Relaxed crystal structures

Sr5C2Te (P-6m2), relaxed in r2SCAN:
{"group": "P-6m2", "cell": {"a": 4.529, "c": 18.878}, "sites": [["Sr", "1a", 0, 0, 0], ["Sr", "2h", "1/3", "2/3", 0.1749], ["Sr", "2h", "1/3", "2/3", 0.3891], ["C", "2h", "1/3", "2/3", 0.0338], ["Te", "1b", 0, 0, 0.5]]}

Sr5C2Te (Cm), relaxed in r2SCAN:
{"group": "Im", "cell": {"a": 9.777, "b": 6.646, "c": 9.587, "beta": 88.59}, "sites": [["Sr", "2a", 0.005, 0, 0.002], ["Sr", "2a", 0.3058, 0.5, 0.0921], ["Sr", "2a", 0.5726, 0, 0.1446], ["Sr", "2a", 0.8673, 0.5, 0.2953], ["Sr", "2a", 0.1876, 0, 0.3651], ["Te", "2a", 0.9968, 0.5, 0.9768], ["C", "4b", 0.2862, 0.0955, 0.0829]]}

Sr5C2Te (Cmmm), relaxed in r2SCAN:
{"group": "Cmmm", "cell": {"a": 17.323, "b": 5.3, "c": 5.456}, "sites": [["Sr", "2a", 0, 0, 0], ["Sr", "4h", 0.1396, 0, 0.5], ["Sr", "4g", 0.3174, 0, 0], ["C", "4g", 0.1548, 0, 0], ["Te", "2c", 0.5, 0, 0.5]]}

Sr2C (Fm-3m), relaxed in r2SCAN:
{"group": "Fm-3m", "cell": {"a": 6.723}, "sites": [["C", "4a", 0, 0, 0], ["Sr", "8c", 0.25, 0.25, 0.25]]}

Sr5C2Te (Cm), relaxed in r2SCAN:
{"group": "Cm", "cell": {"a": 8.27, "b": 4.468, "c": 49.749, "beta": 89.01}, "sites": [["Sr", "2a", 0, 0, 0], ["Te", "2a", 0.3226, 0, 0.0399], ["Sr", "2a", 0.6462, 0, 0.0798], ["Te", "2a", 0.9697, 0, 0.1196], ["Sr", "2a", 0.293, 0, 0.1592], ["Te", "2a", 0.6167, 0, 0.1992], ["Sr", "2a", 0.9391, 0, 0.239], ["Sr", "2a", 0.2521, 0, 0.3104], ["Sr", "2a", 0.5575, 0, 0.381], ["Sr", "2a", 0.8642, 0, 0.4497], ["Sr", "2a", 0.5484, 0, 0.5048], ["C", "2a", 0.8631, 0, 0.5048], ["C", "2a", 0.9119, 0, 0.5301], ["C", "2a", 0.9678, 0, 0.5552], ["Sr", "2a", 0.2847, 0, 0.5606], ["Sr", "2a", 0.9644, 0, 0.6092], ["C", "2a", 0.2816, 0, 0.615], ["C", "2a", 0.3371, 0, 0.6401], ["C", "2a", 0.3845, 0, 0.6655], ["Sr", "2a", 0.6992, 0, 0.6649], ["Sr", "2a", 0.3842, 0, 0.7203], ["Sr", "2a", 0.0666, 0, 0.7889], ["Sr", "2a", 0.3803, 0, 0.8577], ["Sr", "2a", 0.6879, 0, 0.9283]]}

Sr5C2Te (Cm), relaxed in r2SCAN:
{"group": "Cm", "cell": {"a": 8.253, "b": 4.469, "c": 149.965, "beta": 90.62}, "sites": [["Sr", "2a", 0, 0, 0], ["Te", "2a", 0.3287, 0, 0.0132], ["Sr", "2a", 0.6592, 0, 0.0265], ["Te", "2a", 0.9893, 0, 0.0396], ["Sr", "2a", 0.3197, 0, 0.0529], ["Te", "2a", 0.65, 0, 0.066], ["Sr", "2a", 0.9804, 0, 0.0793], ["Te", "2a", 0.3108, 0, 0.0924], ["Sr", "2a", 0.6412, 0, 0.1057], ["Te", "2a", 0.9715, 0, 0.1189], ["Sr", "2a", 0.3019, 0, 0.1321], ["Te", "2a", 0.6323, 0, 0.1453], ["Sr", "2a", 0.9627, 0, 0.1585], ["Te", "2a", 0.2931, 0, 0.1717], ["Sr", "2a", 0.6234, 0, 0.1849], ["Te", "2a", 0.9538, 0, 0.1981], ["Sr", "2a", 0.284, 0, 0.2112], ["Te", "2a", 0.6145, 0, 0.2245], ["Sr", "2a", 0.9439, 0, 0.2377], ["Sr", "2a", 0.2689, 0, 0.2614], ["Sr", "2a", 0.5866, 0, 0.2848], ["Sr", "2a", 0.9046, 0, 0.3076], ["Sr", "2a", 0.5973, 0, 0.3259], ["C", "2a", 0.9127, 0, 0.3259], ["C", "2a", 0.9648, 0, 0.3343], ["C", "2a", 1.0236, 0, 0.3426], ["Sr", "2a", 0.3417, 0, 0.3443], ["Sr", "2a", 1.0296, 0, 0.3608], ["C", "2a", 0.3474, 0, 0.3621], ["C", "2a", 0.4058, 0, 0.3705], ["C", "2a", 0.4636, 0, 0.3788], ["Sr", "2a", 0.781, 0, 0.38], ["Sr", "2a", 0.4697, 0, 0.3967], ["C", "2a", 0.7873, 0, 0.3979], ["C", "2a", 0.8448, 0, 0.4062], ["C", "2a", 0.9022, 0, 0.4146], ["Sr", "2a", 0.2199, 0, 0.4158], ["Sr", "2a", 0.9085, 0, 0.4325], ["C", "2a", 0.2261, 0, 0.4338], ["C", "2a", 0.2837, 0, 0.4421], ["C", "2a", 0.3411, 0, 0.4504], ["Sr", "2a", 0.6587, 0, 0.4516], ["Sr", "2a", 0.3474, 0, 0.4683], ["C", "2a", 0.6648, 0, 0.4696], ["C", "2a", 0.7228, 0, 0.4779], ["C", "2a", 0.7812, 0, 0.4862], ["Sr", "2a", 0.0989, 0, 0.4875], ["Sr", "2a", 0.7868, 0, 0.5039], ["C", "2a", 0.1051, 0, 0.5057], ["C", "2a", 0.1638, 0, 0.514], ["C", "2a", 0.2154, 0, 0.5225], ["Sr", "2a", 0.5307, 0, 0.5224], ["Sr", "2a", 0.2238, 0, 0.5407], ["Sr", "2a", 0.9169, 0, 0.5633], ["Sr", "2a", 0.241, 0, 0.586], ["Sr", "2a", 0.5608, 0, 0.6091], ["Sr", "2a", 0.8808, 0, 0.6323], ["Sr", "2a", 0.2008, 0, 0.6553], ["Sr", "2a", 0.5188, 0, 0.6783], ["Sr", "2a", 0.8376, 0, 0.7013], ["Sr", "2a", 0.1578, 0, 0.7243], ["Sr", "2a", 0.4779, 0, 0.7472], ["Sr", "2a", 0.7978, 0, 0.7702], ["Sr", "2a", 0.1182, 0, 0.7932], ["Sr", "2a", 0.439, 0, 0.8162], ["Sr", "2a", 0.7579, 0, 0.8391], ["Sr", "2a", 0.0778, 0, 0.862], ["Sr", "2a", 0.3989, 0, 0.8848], ["Sr", "2a", 0.7199, 0, 0.9076], ["Sr", "2a", 0.0391, 0, 0.9305], ["Sr", "2a", 0.3572, 0, 0.9535], ["Sr", "2a", 0.6766, 0, 0.9764]]}

Sr5C2Te (Imm2), relaxed in r2SCAN:
{"group": "Imm2", "cell": {"a": 4.414, "b": 4.869, "c": 85.426}, "sites": [["Sr", "2a", 0, 0, 0], ["Sr", "2a", 0, 0, 0.0615], ["Sr", "2a", 0, 0, 0.1224], ["Sr", "2a", 0, 0, 0.1841], ["Sr", "2a", 0, 0, 0.2484], ["Sr", "2a", 0, 0, 0.3134], ["Sr", "2a", 0, 0, 0.3901], ["Sr", "2a", 0, 0, 0.4685], ["Sr", "2a", 0, 0, 0.5309], ["Sr", "2a", 0, 0, 0.5919], ["Sr", "2a", 0, 0, 0.653], ["Sr", "2a", 0, 0, 0.7155], ["Sr", "2a", 0, 0, 0.7811], ["Sr", "2a", 0, 0, 0.8489], ["Sr", "2a", 0, 0, 0.9291], ["C", "4d", 0, 0.1286, 0.281], ["C", "4d", 0, 0.1293, 0.7482], ["C", "4d", 0, 0.1289, 0.8147], ["Te", "2a", 0, 0, 0.3516], ["Te", "2a", 0, 0, 0.4297], ["Te", "2a", 0, 0, 0.8901]]}

Sr5C2Te (Pmm2), relaxed in r2SCAN:
{"group": "Pmm2", "cell": {"a": 4.423, "b": 4.889, "c": 140.399}, "sites": [["Sr", "1a", 0, 0, 0], ["Te", "1d", 0.5, 0.5, 0.0002], ["Sr", "1d", 0.5, 0.5, 0.0242], ["Te", "1a", 0, 0, 0.0239], ["Sr", "1a", 0, 0, 0.048], ["Te", "1d", 0.5, 0.5, 0.048], ["Sr", "1d", 0.5, 0.5, 0.072], ["Te", "1a", 0, 0, 0.0719], ["Sr", "1a", 0, 0, 0.0959], ["Te", "1d", 0.5, 0.5, 0.0959], ["Sr", "1d", 0.5, 0.5, 0.1199], ["Te", "1a", 0, 0, 0.1198], ["Sr", "1a", 0, 0, 0.1438], ["Te", "1d", 0.5, 0.5, 0.1438], ["Sr", "1d", 0.5, 0.5, 0.1679], ["Te", "1a", 0, 0, 0.1677], ["Sr", "1a", 0, 0, 0.1915], ["Te", "1d", 0.5, 0.5, 0.1919], ["Sr", "1d", 0.5, 0.5, 0.2165], ["Te", "1a", 0, 0, 0.2151], ["Sr", "1a", 0, 0, 0.2383], ["C", "2h", 0.5, 0.3718, 0.2376], ["Sr", "1d", 0.5, 0.5, 0.2579], ["C", "2g", 0, 0.1281, 0.258], ["Sr", "1a", 0, 0, 0.2782], ["C", "2h", 0.5, 0.3719, 0.278], ["Sr", "1d", 0.5, 0.5, 0.2982], ["C", "2g", 0, 0.1281, 0.2982], ["Sr", "1a", 0, 0, 0.3183], ["C", "2h", 0.5, 0.3719, 0.3183], ["Sr", "1d", 0.5, 0.5, 0.3384], ["C", "2g", 0, 0.1281, 0.3384], ["Sr", "1a", 0, 0, 0.3585], ["C", "2h", 0.5, 0.3719, 0.3585], ["Sr", "1d", 0.5, 0.5, 0.3786], ["C", "2g", 0, 0.1282, 0.3786], ["Sr", "1a", 0, 0, 0.3987], ["C", "2h", 0.5, 0.3719, 0.3987], ["Sr", "1d", 0.5, 0.5, 0.4185], ["C", "2g", 0, 0.1286, 0.4188], ["Sr", "1a", 0, 0, 0.4386], ["Sr", "1d", 0.5, 0.5, 0.4577], ["Sr", "1a", 0, 0, 0.4764], ["Sr", "1d", 0.5, 0.5, 0.495], ["Sr", "1a", 0, 0, 0.5134], ["Sr", "1d", 0.5, 0.5, 0.5318], ["Sr", "1a", 0, 0, 0.5503], ["Sr", "1d", 0.5, 0.5, 0.5688], ["Sr", "1a", 0, 0, 0.5873], ["Sr", "1d", 0.5, 0.5, 0.6058], ["Sr", "1a", 0, 0, 0.6244], ["Sr", "1d", 0.5, 0.5, 0.6429], ["Sr", "1a", 0, 0, 0.6615], ["Sr", "1d", 0.5, 0.5, 0.68], ["Sr", "1a", 0, 0, 0.6985], ["Sr", "1d", 0.5, 0.5, 0.717], ["Sr", "1a", 0, 0, 0.7355], ["Sr", "1d", 0.5, 0.5, 0.754], ["Sr", "1a", 0, 0, 0.7725], ["Sr", "1d", 0.5, 0.5, 0.7911], ["Sr", "1a", 0, 0, 0.8096], ["Sr", "1d", 0.5, 0.5, 0.8282], ["Sr", "1a", 0, 0, 0.8467], ["Sr", "1d", 0.5, 0.5, 0.8652], ["Sr", "1a", 0, 0, 0.8836], ["Sr", "1d", 0.5, 0.5, 0.902], ["Sr", "1a", 0, 0, 0.9205], ["Sr", "1d", 0.5, 0.5, 0.939], ["Sr", "1a", 0, 0, 0.9576], ["Sr", "1d", 0.5, 0.5, 0.9765]]}

Sr5C2Te (Cm), relaxed in r2SCAN:
{"group": "Im", "cell": {"a": 9.202, "b": 18.695, "c": 10.565, "beta": 90.55}, "sites": [["Sr", "4b", 0.012, 0.1597, 0.004], ["Sr", "2a", 1.0308, 0.5, 0.0169], ["Sr", "2a", 0.2801, 0, 0.1751], ["Sr", "4b", 0.2934, 0.3254, 0.0896], ["Sr", "4b", 0.5626, 0.17, 0.194], ["Sr", "2a", 0.5643, 0.5, 0.0854], ["Sr", "2a", 0.8427, 0, 0.2636], ["Sr", "4b", 0.8666, 0.3762, 0.3039], ["Sr", "4b", 0.1248, 0.1939, 0.3628], ["Sr", "2a", 0.2354, 0.5, 0.3938], ["Te", "2a", 1.1125, 0, 0.8966], ["Te", "4b", 0.9461, 0.3293, 1.0085], ["C", "4b", 0.256, 0.1629, 0.1425], ["C", "4b", 0.3362, 0.1875, 0.0478], ["C", "4b", 0.4301, 0.2195, -0.0288]]}

Sr4C3 (P4/mmm), relaxed in r2SCAN:
{"group": "P4/mmm", "cell": {"a": 5.411, "c": 7.641}, "sites": [["Sr", "1a", 0, 0, 0], ["Sr", "1c", 0.5, 0.5, 0], ["Sr", "2e", 0, 0.5, 0.5], ["C", "1b", 0, 0, 0.5], ["C", "2g", 0, 0, 0.3279]]}

Sr5C2Te (P2/c), relaxed in r2SCAN:
{"group": "P2/c", "cell": {"a": 71.978, "b": 4.491, "c": 7.75, "beta": 92.85}, "sites": [["Sr", "2e", 0, 0.2457, 0.25], ["Sr", "2f", 0.5, 0.75, 0.25], ["Sr", "4g", 0.0576, 0.2388, 0.2763], ["Sr", "4g", 0.114, 0.2059, 0.9653], ["Sr", "4g", 0.1601, 0.3209, 0.6222], ["Sr", "4g", 0.2054, 0.1879, 0.2794], ["Sr", "4g", 0.2559, 0.2643, 0.9701], ["Sr", "4g", 0.305, 0.2464, 0.6594], ["Sr", "4g", 0.354, 0.251, 0.348], ["Sr", "4g", 0.4028, 0.2497, 0.036], ["Sr", "4g", 0.4514, 0.2501, 0.3931], ["C", "4g", 0.1347, 0.3433, 0.3422], ["C", "4g", 0.1401, 0.1362, 0.2486], ["C", "4g", 0.1812, 0.1396, 0.9979], ["C", "4g", 0.1872, 0.3463, 0.9058], ["Te", "4g", 0.0288, 0.2558, 0.9295], ["Te", "4g", 0.0857, 0.2723, 0.6227]]}
